Relaxed surfaces of Mn4Sb2O9 (P3c1)

Miller indices refer to the conventional cell with roughly a = 5.4 Å, c = 14.3 Å. A slab's termination, or an adsorbate's site, needn't be the most stable one. Unless it was free, the lattice is the bulk crystal's, which may come from another functional.

A (11-20) slab with O2H added as an adsorbate (1 H, 24 Mn, 56 O and 12 Sb atoms, net moment 1 μB), relaxed in r2SCAN+U with the first 30 atoms held:
93
Lattice="9.2975 0 0 0 14.0609 0 0 0 21.9351" pbc="T T F"
O 0.192 5.543 6.089
O 6.448 10.272 6.113
O 3.405 0.779 6.199
O 9.012 0.538 6.311
O 3.229 5.247 6.302
O 5.841 5.406 6.294
O 0.157 10.073 6.29
O 2.774 10.179 6.305
O 6.417 0.465 6.407
Sb 1.629 11.918 6.65
Sb 7.72 2.063 6.758
Mn 1.634 1.242 6.949
Mn 7.702 5.939 6.929
Mn 4.665 10.805 6.972
Mn 4.694 4.209 7.109
Sb 1.55 4.664 7.058
Mn 4.731 6.978 7.086
Mn 1.557 8.97 7.111
Sb 7.782 9.37 7.097
Mn 4.61 13.969 7.122
Mn 7.786 13.405 7.181
O 0.52 3.06 7.44
O 6.571 7.892 7.614
O 3.328 12.546 7.678
O 9.228 8.109 7.774
O 3.106 3.376 8.01
O 0.04 12.499 7.992
O 6.099 12.606 7.997
O 6.152 3.351 8.171
O 3.19 8.073 8.178
O 7.871 1.098 8.557
O 1.379 5.599 8.763
O 4.793 5.633 8.847
O 1.762 10.242 8.845
O 7.546 10.247 8.862
O 1.817 0.891 8.993
O 4.444 0.946 8.985
O 7.791 5.505 9.036
O 4.786 10.257 8.965
Mn 3.03 13.253 9.621
Mn 6.258 1.441 9.715
Sb 3.128 2.241 9.677
Sb 6.188 4.593 9.731
Mn 0.071 7.181 9.669
Mn 6.283 8.46 9.696
Mn 0.069 11.098 9.698
Sb 6.182 11.621 9.711
Mn 0.02 0.126 9.79
Mn 0.086 4.162 9.784
Sb 3.184 9.266 9.799
Mn 3.068 6.19 9.85
O 7.778 12.51 10.4
O 7.558 3.25 10.532
O 1.746 3.292 10.526
O 4.771 3.26 10.482
O 4.501 7.956 10.482
O 4.784 12.696 10.536
O 1.859 7.954 10.635
O 1.341 12.595 10.61
O 7.917 8.172 10.831
O 6.076 10.409 11.289
O 6.151 5.582 11.449
O 3.085 1.219 11.473
O 0.14 5.478 11.516
O 3.148 10.386 11.467
O 9.23 1.147 11.657
O 6.585 0.873 11.799
O 0.54 10.116 11.77
O 3.334 5.542 11.886
Mn 7.826 6.432 12.211
Mn 4.651 0.03 12.254
Mn 1.502 2.117 12.287
Sb 7.747 2.388 12.298
Mn 4.669 6.95 12.276
Mn 4.674 11.353 12.291
Sb 1.542 11.732 12.337
Mn 4.576 3.771 12.504
Mn 1.707 8.501 12.503
Mn 7.669 13.028 12.457
Sb 7.81 9.166 12.641
O 3.221 12.511 12.913
Sb 1.595 5.125 12.992
O 6.462 7.568 12.97
O 0.077 3.156 13.103
O 2.626 3.373 13.148
O 9.062 7.603 13.052
O 3.387 7.888 13.1
O 5.809 12.541 13.073
O 6.391 3.261 13.277
O 0.146 12.557 13.294
O 1.335 9.23 14.216
O 2.033 10.512 14.225
H 1.516 10.996 14.895

A (11-20) slab with O2H added as an adsorbate (1 H, 24 Mn, 56 O and 12 Sb atoms, net moment 1 μB), relaxed in r2SCAN+U with the first 30 atoms held:
93
Lattice="9.2975 0 0 0 14.0609 0 0 0 21.9351" pbc="T T F"
O 0.192 5.543 6.089
O 6.448 10.272 6.113
O 3.405 0.779 6.199
O 9.012 0.538 6.311
O 3.229 5.247 6.302
O 5.841 5.406 6.294
O 0.157 10.073 6.29
O 2.774 10.179 6.305
O 6.417 0.465 6.407
Sb 1.629 11.918 6.65
Sb 7.72 2.063 6.758
Mn 1.634 1.242 6.949
Mn 7.702 5.939 6.929
Mn 4.665 10.805 6.972
Mn 4.694 4.209 7.109
Sb 1.55 4.664 7.058
Mn 4.731 6.978 7.086
Mn 1.557 8.97 7.111
Sb 7.782 9.37 7.097
Mn 4.61 13.969 7.122
Mn 7.786 13.405 7.181
O 0.52 3.06 7.44
O 6.571 7.892 7.614
O 3.328 12.546 7.678
O 9.228 8.109 7.774
O 3.106 3.376 8.01
O 0.04 12.499 7.992
O 6.099 12.606 7.997
O 6.152 3.351 8.171
O 3.19 8.073 8.178
O 7.87 1.101 8.56
O 1.376 5.607 8.761
O 4.793 5.638 8.845
O 1.764 10.258 8.82
O 7.552 10.247 8.867
O 4.808 10.25 8.945
O 1.811 0.879 9.005
O 4.435 0.952 8.99
O 7.786 5.513 9.045
Mn 3.001 13.222 9.637
Mn 6.252 1.442 9.711
Sb 3.116 2.24 9.68
Sb 6.182 4.598 9.737
Mn 0.063 7.193 9.672
Mn 6.287 8.463 9.69
Mn 0.077 11.12 9.692
Sb 6.173 11.63 9.721
Mn 0.011 0.129 9.816
Mn 0.078 4.186 9.802
Mn 3.067 6.21 9.834
Sb 3.206 9.283 9.756
O 7.771 12.511 10.409
O 1.736 3.308 10.515
O 4.764 3.279 10.482
O 7.548 3.271 10.547
O 4.501 7.956 10.468
O 4.774 12.703 10.527
O 1.854 7.982 10.602
O 1.316 12.573 10.66
O 7.906 8.174 10.852
O 6.063 10.409 11.293
O 3.153 10.387 11.388
O 3.083 1.276 11.499
O 0.149 5.536 11.541
O 6.158 5.621 11.455
O 9.221 1.167 11.665
O 6.571 0.873 11.799
O 0.508 10.096 11.787
O 3.351 5.576 11.876
Mn 4.624 0.018 12.248
Mn 1.468 2.167 12.293
Sb 7.72 2.392 12.31
Mn 7.841 6.485 12.25
Mn 4.716 6.925 12.259
Mn 4.638 11.323 12.347
Mn 1.798 8.695 12.398
Sb 1.52 11.735 12.419
Mn 4.533 3.721 12.509
Mn 7.63 13.019 12.472
Sb 7.793 9.221 12.627
O 3.19 12.562 12.881
Sb 1.614 5.218 13.002
O 6.418 7.598 12.983
O 0.031 3.181 13.11
O 9.049 7.684 13.112
O 3.363 7.894 13.101
O 5.776 12.534 13.082
O 2.579 3.44 13.153
O 6.348 3.258 13.275
O 0.079 12.518 13.319
O 2.054 10.117 13.794
H 3.659 9.167 13.945
O 3.454 10.14 14.182

A (11-20) slab with O2H added as an adsorbate (1 H, 24 Mn, 56 O and 12 Sb atoms, net moment 1 μB), relaxed in r2SCAN+U with the first 30 atoms held:
93
Lattice="9.2975 0 0 0 14.0609 0 0 0 21.9351" pbc="T T F"
O 0.192 5.543 6.089
O 6.448 10.272 6.113
O 3.405 0.779 6.199
O 9.012 0.538 6.311
O 3.229 5.247 6.302
O 5.841 5.406 6.294
O 0.157 10.073 6.29
O 2.774 10.179 6.305
O 6.417 0.465 6.407
Sb 1.629 11.918 6.65
Sb 7.72 2.063 6.758
Mn 1.634 1.242 6.949
Mn 7.702 5.939 6.929
Mn 4.665 10.805 6.972
Mn 4.694 4.209 7.109
Sb 1.55 4.664 7.058
Mn 4.731 6.978 7.086
Mn 1.557 8.97 7.111
Sb 7.782 9.37 7.097
Mn 4.61 13.969 7.122
Mn 7.786 13.405 7.181
O 0.52 3.06 7.44
O 6.571 7.892 7.614
O 3.328 12.546 7.678
O 9.228 8.109 7.774
O 3.106 3.376 8.01
O 0.04 12.499 7.992
O 6.099 12.606 7.997
O 6.152 3.351 8.171
O 3.19 8.073 8.178
O 7.878 1.108 8.557
O 1.381 5.572 8.783
O 1.758 10.277 8.804
O 4.793 5.657 8.852
O 7.542 10.246 8.873
O 1.821 0.855 9.006
O 4.437 0.961 8.954
O 7.799 5.495 9.05
O 4.799 10.25 8.96
Mn 2.983 13.183 9.616
Mn 6.241 1.464 9.657
Sb 3.121 2.22 9.672
Sb 6.176 4.611 9.74
Mn 0.082 7.222 9.662
Mn 6.267 8.457 9.697
Mn 0.071 11.104 9.716
Sb 6.167 11.63 9.709
Mn 0.008 0.107 9.777
Mn 0.081 4.19 9.828
Sb 3.162 9.271 9.782
Mn 3.069 6.245 9.866
O 7.752 12.545 10.391
O 1.676 3.175 10.535
O 4.724 3.306 10.468
O 1.843 7.967 10.539
O 4.491 7.983 10.516
O 4.774 12.739 10.487
O 7.516 3.253 10.566
O 1.31 12.604 10.655
O 7.904 8.175 10.857
O 3.136 10.49 11.343
O 6.059 10.464 11.322
O 3.186 1.233 11.525
O 6.184 5.622 11.451
O 0.166 5.481 11.598
O 9.049 1.08 11.691
O 0.398 10.189 11.74
O 6.356 0.902 11.766
O 3.329 5.574 11.936
Mn 4.607 14.016 12.197
Mn 1.348 2.105 12.306
Sb 7.593 2.376 12.327
Mn 7.844 6.484 12.265
Mn 4.769 6.941 12.328
Mn 4.626 11.337 12.323
Sb 1.548 11.71 12.387
Mn 7.729 13.094 12.42
Mn 4.43 3.675 12.493
Mn 1.709 8.458 12.592
Sb 7.873 9.261 12.607
O 3.252 12.689 12.777
Sb 1.62 5.223 13.036
O 6.489 7.559 13.023
O 5.756 12.724 12.968
O 2.458 3.387 13.138
O 9.086 7.7 13.123
O 9.213 3.068 13.162
O 6.236 3.241 13.302
O 3.583 7.916 13.265
O 0.15 12.584 13.302
H 3.753 9.207 13.761
O 2.168 10.32 13.803
O 3.616 10.251 14.003

A (11-20) slab with OH added as an adsorbate (1 H, 24 Mn, 55 O and 12 Sb atoms, net moment 1 μB), relaxed in r2SCAN+U with the first 30 atoms held:
92
Lattice="9.2975 0 0 0 14.0609 0 0 0 21.9351" pbc="T T F"
O 0.192 5.543 6.089
O 6.448 10.272 6.113
O 3.405 0.779 6.199
O 9.012 0.538 6.311
O 3.229 5.247 6.302
O 5.841 5.406 6.294
O 0.157 10.073 6.29
O 2.774 10.179 6.305
O 6.417 0.465 6.407
Sb 1.629 11.918 6.65
Sb 7.72 2.063 6.758
Mn 1.634 1.242 6.949
Mn 7.702 5.939 6.929
Mn 4.665 10.805 6.972
Mn 4.694 4.209 7.109
Sb 1.55 4.664 7.058
Mn 4.731 6.978 7.086
Mn 1.557 8.97 7.111
Sb 7.782 9.37 7.097
Mn 4.61 13.969 7.122
Mn 7.786 13.405 7.181
O 0.52 3.06 7.44
O 6.571 7.892 7.614
O 3.328 12.546 7.678
O 9.228 8.109 7.774
O 3.106 3.376 8.01
O 0.04 12.499 7.992
O 6.099 12.606 7.997
O 6.152 3.351 8.171
O 3.19 8.073 8.178
O 7.876 1.088 8.548
O 1.375 5.585 8.758
O 4.805 5.632 8.842
O 1.752 10.275 8.826
O 7.543 10.242 8.864
O 1.829 0.871 8.978
O 4.456 0.987 8.988
O 7.805 5.514 9.023
O 4.786 10.244 8.961
Mn 0.053 11.128 9.628
Mn 3.027 13.245 9.62
Mn 6.273 1.424 9.701
Sb 3.112 2.237 9.688
Sb 6.21 4.611 9.723
Mn 0.057 7.2 9.665
Sb 6.159 11.606 9.711
Mn 0.021 0.133 9.774
Mn 0.093 4.187 9.781
Mn 3.068 6.251 9.812
Mn 6.267 8.445 9.753
Sb 3.157 9.26 9.811
O 7.773 12.474 10.4
O 1.703 3.242 10.523
O 7.563 3.23 10.488
O 1.808 7.965 10.507
O 4.772 12.707 10.542
O 4.752 3.308 10.6
O 4.471 7.959 10.559
O 1.321 12.578 10.599
O 7.943 8.216 10.876
O 6.05 10.414 11.296
O 6.19 5.59 11.432
O 3.141 10.422 11.416
O 3.058 1.144 11.451
O 0.118 5.476 11.537
O 9.237 1.142 11.611
O 6.609 0.82 11.756
O 3.242 5.493 11.762
O 0.607 10.102 12.145
Sb 7.744 2.357 12.243
Mn 4.662 0.045 12.254
Mn 1.501 2.081 12.283
Mn 7.841 6.443 12.271
Mn 4.637 11.328 12.291
Sb 1.491 11.795 12.348
Mn 4.648 4.034 12.448
Mn 4.652 6.959 12.429
Mn 7.622 12.993 12.458
Mn 1.672 8.323 12.559
Sb 7.782 9.168 12.701
Sb 1.617 5.082 12.949
O 6.512 7.584 13.005
O 0.042 3.111 13.112
O 6.283 3.19 13.134
O 2.659 3.332 13.087
O 3.169 12.358 13.078
O 5.754 12.549 13.075
O 9.056 7.63 13.165
O 3.445 7.878 13.28
O 0.131 12.691 13.28
O 4.826 5.289 13.832
H 4.262 5.21 14.609

A (11-20) slab with O added as an adsorbate (24 Mn, 55 O and 12 Sb atoms), relaxed in r2SCAN+U with the first 30 atoms held:
91
Lattice="9.2975 0 0 0 14.0609 0 0 0 21.9351" pbc="T T F"
O 0.192 5.543 6.089
O 6.448 10.272 6.113
O 3.405 0.779 6.199
O 9.012 0.538 6.311
O 3.229 5.247 6.302
O 5.841 5.406 6.294
O 0.157 10.073 6.29
O 2.774 10.179 6.305
O 6.417 0.465 6.407
Sb 1.629 11.918 6.65
Sb 7.72 2.063 6.758
Mn 1.634 1.242 6.949
Mn 7.702 5.939 6.929
Mn 4.665 10.805 6.972
Mn 4.694 4.209 7.109
Sb 1.55 4.664 7.058
Mn 4.731 6.978 7.086
Mn 1.557 8.97 7.111
Sb 7.782 9.37 7.097
Mn 4.61 13.969 7.122
Mn 7.786 13.405 7.181
O 0.52 3.06 7.44
O 6.571 7.892 7.614
O 3.328 12.546 7.678
O 9.228 8.109 7.774
O 3.106 3.376 8.01
O 0.04 12.499 7.992
O 6.099 12.606 7.997
O 6.152 3.351 8.171
O 3.19 8.073 8.178
O 7.866 1.089 8.553
O 1.364 5.597 8.749
O 4.812 5.642 8.826
O 1.749 10.278 8.828
O 7.541 10.249 8.864
O 1.834 0.891 8.992
O 4.462 0.98 8.998
O 7.809 5.514 9.012
O 4.785 10.224 8.97
Mn 0.048 11.147 9.623
Mn 3.017 13.261 9.618
Mn 6.276 1.439 9.733
Sb 3.136 2.256 9.698
Sb 6.21 4.601 9.702
Mn 3.057 6.27 9.749
Mn 0.028 7.201 9.671
Mn 6.232 8.425 9.733
Sb 6.154 11.612 9.712
Mn 0.023 0.175 9.795
Mn 0.094 4.211 9.806
Sb 3.144 9.261 9.827
O 7.756 12.492 10.409
O 7.573 3.24 10.492
O 1.727 3.284 10.51
O 1.778 7.982 10.505
O 4.757 12.704 10.541
O 4.764 3.313 10.581
O 4.459 7.943 10.607
O 1.306 12.591 10.605
O 7.902 8.229 10.867
O 6.034 10.423 11.303
O 6.192 5.587 11.383
O 3.118 10.425 11.426
O 3.061 1.186 11.471
O 9.243 1.194 11.632
O 0.104 5.523 11.563
O 3.247 5.641 11.714
O 6.601 0.881 11.815
O 0.561 10.114 12.178
Mn 4.641 0.068 12.265
Mn 1.51 2.153 12.284
Sb 7.754 2.42 12.279
Mn 7.771 6.445 12.259
Mn 4.611 11.348 12.29
Mn 4.585 6.885 12.43
Sb 1.457 11.808 12.358
Mn 4.687 4.137 12.481
Mn 7.598 13.045 12.465
Mn 1.586 8.322 12.552
Sb 7.685 9.191 12.67
O 6.35 7.597 12.915
O 2.674 3.443 13.044
Sb 1.647 5.167 12.984
O 0.069 3.168 13.121
O 3.141 12.369 13.078
O 5.728 12.571 13.07
O 6.353 3.321 13.183
O 8.933 7.641 13.18
O 3.403 7.874 13.201
O 0.099 12.711 13.282
O 4.737 5.529 13.643

A (11-20) slab with O2H added as an adsorbate (1 H, 24 Mn, 56 O and 12 Sb atoms, net moment 1 μB), relaxed in r2SCAN+U with the first 30 atoms held:
93
Lattice="9.2975 0 0 0 14.0609 0 0 0 21.9351" pbc="T T F"
O 0.192 5.543 6.089
O 6.448 10.272 6.113
O 3.405 0.779 6.199
O 9.012 0.538 6.311
O 3.229 5.247 6.302
O 5.841 5.406 6.294
O 0.157 10.073 6.29
O 2.774 10.179 6.305
O 6.417 0.465 6.407
Sb 1.629 11.918 6.65
Sb 7.72 2.063 6.758
Mn 1.634 1.242 6.949
Mn 7.702 5.939 6.929
Mn 4.665 10.805 6.972
Mn 4.694 4.209 7.109
Sb 1.55 4.664 7.058
Mn 4.731 6.978 7.086
Mn 1.557 8.97 7.111
Sb 7.782 9.37 7.097
Mn 4.61 13.969 7.122
Mn 7.786 13.405 7.181
O 0.52 3.06 7.44
O 6.571 7.892 7.614
O 3.328 12.546 7.678
O 9.228 8.109 7.774
O 3.106 3.376 8.01
O 0.04 12.499 7.992
O 6.099 12.606 7.997
O 6.152 3.351 8.171
O 3.19 8.073 8.178
O 7.87 1.09 8.551
O 1.374 5.587 8.759
O 4.801 5.634 8.847
O 1.741 10.275 8.821
O 7.542 10.233 8.872
O 1.834 0.874 8.981
O 4.463 0.976 8.985
O 7.806 5.516 9.028
O 4.782 10.249 8.959
Mn 0.045 11.145 9.619
Mn 3.02 13.248 9.622
Mn 6.271 1.439 9.717
Sb 3.13 2.238 9.688
Sb 6.207 4.608 9.725
Mn 0.054 7.193 9.663
Mn 6.278 8.459 9.741
Sb 6.152 11.612 9.716
Mn 0.022 0.151 9.777
Mn 0.102 4.191 9.799
Mn 3.057 6.228 9.828
Sb 3.15 9.263 9.801
O 7.763 12.485 10.401
O 1.721 3.247 10.518
O 7.572 3.238 10.503
O 1.81 7.961 10.504
O 4.481 7.969 10.535
O 4.761 12.707 10.547
O 4.768 3.296 10.578
O 1.312 12.573 10.605
O 7.915 8.173 10.924
O 6.048 10.416 11.299
O 6.202 5.601 11.431
O 3.122 10.423 11.405
O 3.066 1.142 11.451
O 9.237 1.148 11.614
O 0.147 5.464 11.555
O 6.596 0.854 11.796
O 3.261 5.533 11.81
O 0.589 10.078 12.178
Mn 4.649 0.041 12.263
Mn 1.508 2.087 12.282
Sb 7.761 2.375 12.266
Mn 7.884 6.399 12.274
Mn 4.671 7.016 12.349
Mn 4.625 11.32 12.293
Sb 1.475 11.782 12.352
Mn 4.682 4.033 12.496
Mn 7.608 13.007 12.459
Mn 1.697 8.316 12.56
Sb 7.801 9.123 12.743
Sb 1.658 5.077 13.004
O 0.065 3.104 13.131
O 2.667 3.33 13.084
O 6.542 7.472 13.123
O 3.153 12.339 13.086
O 5.74 12.547 13.074
O 6.36 3.278 13.181
O 9.086 7.602 13.18
O 3.513 7.983 13.215
O 0.11 12.673 13.28
O 4.642 5.378 13.91
H 6.168 6.228 14.53
O 5.65 5.464 14.873

A (11-20) slab with O2H added as an adsorbate (1 H, 24 Mn, 56 O and 12 Sb atoms, net moment 1 μB), relaxed in r2SCAN+U with the first 30 atoms held:
93
Lattice="9.2975 0 0 0 14.0609 0 0 0 21.9351" pbc="T T F"
O 0.192 5.543 6.089
O 6.448 10.272 6.113
O 3.405 0.779 6.199
O 9.012 0.538 6.311
O 3.229 5.247 6.302
O 5.841 5.406 6.294
O 0.157 10.073 6.29
O 2.774 10.179 6.305
O 6.417 0.465 6.407
Sb 1.629 11.918 6.65
Sb 7.72 2.063 6.758
Mn 1.634 1.242 6.949
Mn 7.702 5.939 6.929
Mn 4.665 10.805 6.972
Mn 4.694 4.209 7.109
Sb 1.55 4.664 7.058
Mn 4.731 6.978 7.086
Mn 1.557 8.97 7.111
Sb 7.782 9.37 7.097
Mn 4.61 13.969 7.122
Mn 7.786 13.405 7.181
O 0.52 3.06 7.44
O 6.571 7.892 7.614
O 3.328 12.546 7.678
O 9.228 8.109 7.774
O 3.106 3.376 8.01
O 0.04 12.499 7.992
O 6.099 12.606 7.997
O 6.152 3.351 8.171
O 3.19 8.073 8.178
O 7.868 1.089 8.547
O 1.378 5.591 8.763
O 1.749 10.255 8.842
O 4.795 5.62 8.853
O 7.55 10.244 8.862
O 1.83 0.855 8.968
O 4.458 0.976 8.983
O 7.797 5.511 9.038
O 4.789 10.252 8.954
Mn 0.055 11.139 9.613
Mn 3.025 13.242 9.623
Mn 6.268 1.441 9.706
Sb 3.115 2.227 9.683
Sb 6.197 4.603 9.744
Mn 0.096 7.216 9.663
Sb 6.16 11.611 9.71
Mn 0.018 0.129 9.751
Mn 0.085 4.214 9.817
Mn 3.068 6.214 9.841
Mn 6.322 8.46 9.756
Sb 3.177 9.252 9.804
O 7.774 12.485 10.393
O 1.685 3.221 10.49
O 7.551 3.24 10.512
O 1.858 7.941 10.54
O 4.518 7.956 10.506
O 4.765 12.693 10.546
O 4.745 3.297 10.611
O 1.327 12.545 10.608
O 8.006 8.23 10.88
O 6.074 10.403 11.282
O 3.031 1.114 11.433
O 6.223 5.63 11.436
O 3.172 10.379 11.431
O 9.161 1.105 11.585
O 0.184 5.459 11.595
O 6.539 0.85 11.788
O 3.346 5.518 11.843
Mn 1.422 2.04 12.232
Mn 4.627 0.008 12.268
Sb 7.699 2.362 12.272
Mn 7.909 6.438 12.283
Mn 4.779 6.948 12.297
O 0.683 10.061 12.262
Mn 4.665 11.302 12.289
Sb 1.505 11.79 12.369
Mn 7.633 13.034 12.444
Mn 4.549 3.889 12.557
Mn 1.793 8.305 12.603
Sb 7.862 9.173 12.706
O 2.582 3.28 13.004
Sb 1.701 5.09 13.03
O 6.561 7.585 12.996
O 0.007 3.035 13.135
O 3.194 12.347 13.076
O 5.777 12.529 13.064
O 6.306 3.266 13.181
O 9.117 7.628 13.177
O 3.593 7.803 13.303
O 0.136 12.69 13.277
O 4.212 4.6 14.281
O 5.057 5.733 14.449
H 4.405 6.468 14.543

A (11-20) slab (24 Mn, 54 O and 12 Sb atoms), relaxed in r2SCAN+U with the first 30 atoms held:
90
Lattice="9.2975 0 0 0 14.0609 0 0 0 21.9351" pbc="T T F"
O 0.192 5.543 6.089
O 6.448 10.272 6.113
O 3.405 0.779 6.199
O 9.012 0.538 6.311
O 3.229 5.247 6.302
O 5.841 5.406 6.294
O 0.157 10.073 6.29
O 2.774 10.179 6.305
O 6.417 0.465 6.407
Sb 1.629 11.918 6.65
Sb 7.72 2.063 6.758
Mn 1.634 1.242 6.949
Mn 7.702 5.939 6.929
Mn 4.665 10.805 6.972
Mn 4.694 4.209 7.109
Sb 1.55 4.664 7.058
Mn 4.731 6.978 7.086
Mn 1.557 8.97 7.111
Sb 7.782 9.37 7.097
Mn 4.61 13.969 7.122
Mn 7.786 13.405 7.181
O 0.52 3.06 7.44
O 6.571 7.892 7.614
O 3.328 12.546 7.678
O 9.228 8.109 7.774
O 3.106 3.376 8.01
O 0.04 12.499 7.992
O 6.099 12.606 7.997
O 6.152 3.351 8.171
O 3.19 8.073 8.178
O 7.864 1.095 8.556
O 1.38 5.583 8.767
O 1.74 10.261 8.837
O 4.793 5.632 8.856
O 7.545 10.239 8.869
O 1.819 0.88 8.995
O 4.447 0.943 8.986
O 7.8 5.512 9.043
O 4.782 10.252 8.958
Mn 0.047 11.153 9.613
Mn 3.016 13.242 9.615
Mn 6.257 1.46 9.716
Sb 3.133 2.237 9.677
Sb 6.196 4.601 9.735
Mn 0.069 7.203 9.664
Mn 6.285 8.459 9.737
Sb 6.151 11.612 9.714
Mn 0.009 0.161 9.792
Mn 0.102 4.187 9.814
Sb 3.159 9.249 9.805
Mn 3.065 6.208 9.87
O 7.762 12.489 10.403
O 7.567 3.249 10.533
O 1.755 3.278 10.536
O 4.775 3.253 10.489
O 1.829 7.94 10.529
O 4.494 7.955 10.513
O 1.313 12.569 10.614
O 4.753 12.695 10.55
O 7.934 8.185 10.901
O 6.052 10.41 11.292
O 3.134 10.395 11.419
O 3.082 1.181 11.477
O 6.181 5.577 11.459
O 9.236 1.167 11.63
O 0.159 5.469 11.577
O 6.589 0.867 11.804
O 3.326 5.562 11.927
O 0.617 10.068 12.236
Mn 4.65 0.022 12.254
Mn 1.506 2.105 12.293
Sb 7.754 2.387 12.301
Mn 7.852 6.41 12.275
Mn 4.703 6.955 12.344
Mn 4.631 11.307 12.291
Sb 1.475 11.783 12.365
Mn 4.589 3.793 12.505
Mn 7.608 13.02 12.458
Mn 1.741 8.318 12.594
Sb 7.797 9.134 12.721
Sb 1.621 5.103 13.038
O 6.495 7.513 13.044
O 0.083 3.129 13.129
O 3.16 12.336 13.083
O 5.747 12.536 13.069
O 2.642 3.35 13.153
O 9.061 7.605 13.181
O 6.397 3.259 13.277
O 3.546 7.893 13.269
O 0.111 12.688 13.281
